Relaxed crystal structures

Ti9GeO20 (C2/m), relaxed in r2SCAN:
{"group": "C2/m", "cell": {"a": 13.456, "b": 6.475, "c": 7.114, "beta": 94.28}, "sites": [["Ti", "2a", 0, 0, 0], ["Ti", "4i", 0.1992, 0, 0.2098], ["Ti", "4i", 0.1984, 0, 0.7055], ["Ti", "4i", 0.4018, 0, 0.4014], ["Ti", "4i", 0.3988, 0, 0.9042], ["Ge", "2c", 0, 0, 0.5], ["O", "4g", 0, 0.3047, 0], ["O", "4i", 0.0596, 0, 0.2615], ["O", "4i", 0.1386, 0, 0.9467], ["O", "4i", 0.2613, 0, 0.4583], ["O", "4i", 0.339, 0, 0.1449], ["O", "4i", 0.4606, 0, 0.6573], ["O", "8j", 0.0964, 0.1926, 0.597], ["O", "8j", 0.2013, 0.3046, 0.2002]]}

PbTi9O20 (C2/m), relaxed in r2SCAN:
{"group": "C2/m", "cell": {"a": 13.692, "b": 6.534, "c": 7.27, "beta": 94.52}, "sites": [["Ti", "2a", 0, 0, 0], ["Ti", "4i", 0.2002, 0, 0.1806], ["Ti", "4i", 0.2119, 0, 0.6851], ["Ti", "4i", 0.4019, 0, 0.4058], ["Ti", "4i", 0.3988, 0, 0.9132], ["Pb", "2c", 0, 0, 0.5], ["O", "4g", 0, 0.3065, 0], ["O", "4i", 0.0643, 0, 0.2436], ["O", "4i", 0.1389, 0, 0.9443], ["O", "4i", 0.2603, 0, 0.4537], ["O", "4i", 0.3378, 0, 0.1376], ["O", "4i", 0.4617, 0, 0.6516], ["O", "8j", 0.1108, 0.2055, 0.6125], ["O", "8j", 0.1974, 0.3052, 0.1989]]}

Zr9SnO20 (C2/m), relaxed in r2SCAN:
{"group": "C2/m", "cell": {"a": 14.709, "b": 6.879, "c": 7.594, "beta": 92.45}, "sites": [["Zr", "2a", 0, 0, 0], ["Zr", "4i", 0.1997, 0, 0.2037], ["Zr", "4i", 0.1993, 0, 0.7013], ["Zr", "4i", 0.4009, 0, 0.4005], ["Zr", "4i", 0.3997, 0, 0.9007], ["Sn", "2c", 0, 0, 0.5], ["O", "4g", 0, 0.3061, 0], ["O", "4i", 0.0602, 0, 0.2585], ["O", "4i", 0.1386, 0, 0.9471], ["O", "4i", 0.2613, 0, 0.457], ["O", "4i", 0.3385, 0, 0.1455], ["O", "4i", 0.4609, 0, 0.656], ["O", "8j", 0.098, 0.1939, 0.5983], ["O", "8j", 0.2009, 0.3059, 0.2001]]}
